Relaxed structures: Pm-3m CuAu3(111) on P21/c MoO2(010)

1 cell of CuAu3(111) on 1 of MoO2(010), with [1-10] along [100]; the film is strained by −0.3% and −2.4% in the plane and +1.8% along its normal. The learned potential PET-MAD placed the film on the substrate, for up to three pairs of terminations. DFT then relaxed up to 6 Å on each side of the interface, with the rest of the substrate held and the rest of the film rigid, and the same atoms of each slab alone.

The interface (15 Au, 5 Cu, 10 Mo and 20 O atoms), relaxed in r2SCAN+rVV10:
50
Lattice="5.5338 0 0 -2.6986 4.8711 0 0 0 38.4" pbc="T T F"
O 0.161 0.01 7.525
O -0.855 2.703 7.819
Mo 4.905 1.095 8.872
Mo -1.967 3.765 8.968
O 3.235 1.938 9.737
O 1.826 4.236 9.802
O 0.453 1.832 10.194
O -0.8 4.432 10.266
Mo 2.061 1.383 11.287
Mo 0.754 3.479 11.348
O 3.636 0.439 12.229
O 2.386 3.035 12.342
O 0.956 0.585 12.648
O -0.492 2.874 12.736
Mo 4.865 1.039 13.69
Mo -2.03 3.832 13.766
O 3.308 1.978 14.654
O 1.833 4.25 14.738
O 0.427 1.822 15.127
O -0.822 4.413 15.219
Mo 2.079 1.405 16.124
Mo 0.764 3.48 16.187
O 3.723 0.484 17.014
O 2.467 3.09 17.133
O 1.053 0.659 17.614
O -0.385 2.961 17.753
Mo 4.808 1.059 18.462
Mo -2.1 3.869 18.619
O 3.353 1.978 19.341
O 1.729 4.296 19.511
Au 0.247 1.719 21.278
Au -1.113 4.187 21.281
Cu 1.621 4.156 21.439
Au 2.959 1.708 21.521
Au 4.484 0.958 23.742
Au 0.357 3.387 23.682
Cu 1.712 0.959 23.77
Au 3.136 3.401 23.753
Au 0.282 0.136 26.065
Au 3.048 0.136 26.065
Cu -1.068 2.572 26.065
Au 1.699 2.572 26.065
Au 0.308 1.752 28.409
Au 3.087 1.752 28.407
Au -1.037 4.176 28.407
Cu 1.736 4.182 28.434
Cu 1.692 0.924 30.636
Au 4.462 0.908 30.837
Au 0.352 3.373 30.84
Au 3.097 3.364 30.842

The strained slab of Pm-3m CuAu3(111) alone (15 Au and 5 Cu atoms), relaxed in r2SCAN+rVV10:
20
Lattice="5.5338 0 0 -2.6986 4.8711 0 0 0 23.04" pbc="T T F"
Au 0.3 1.796 6.824
Au 3.041 1.791 6.835
Au -1.057 4.26 6.837
Cu 1.708 4.238 7.003
Cu 1.694 0.963 9.188
Au 4.461 0.972 9.204
Au 0.339 3.396 9.204
Au 3.116 3.396 9.208
Au 0.307 0.14 11.52
Au 3.074 0.14 11.52
Cu -1.042 2.575 11.52
Au 1.725 2.575 11.52
Au 0.334 1.756 13.863
Au 3.113 1.755 13.862
Au -1.011 4.179 13.862
Cu 1.762 4.185 13.889
Cu 1.718 0.928 16.091
Au 4.488 0.912 16.292
Au 0.378 3.376 16.294
Au 3.123 3.367 16.297
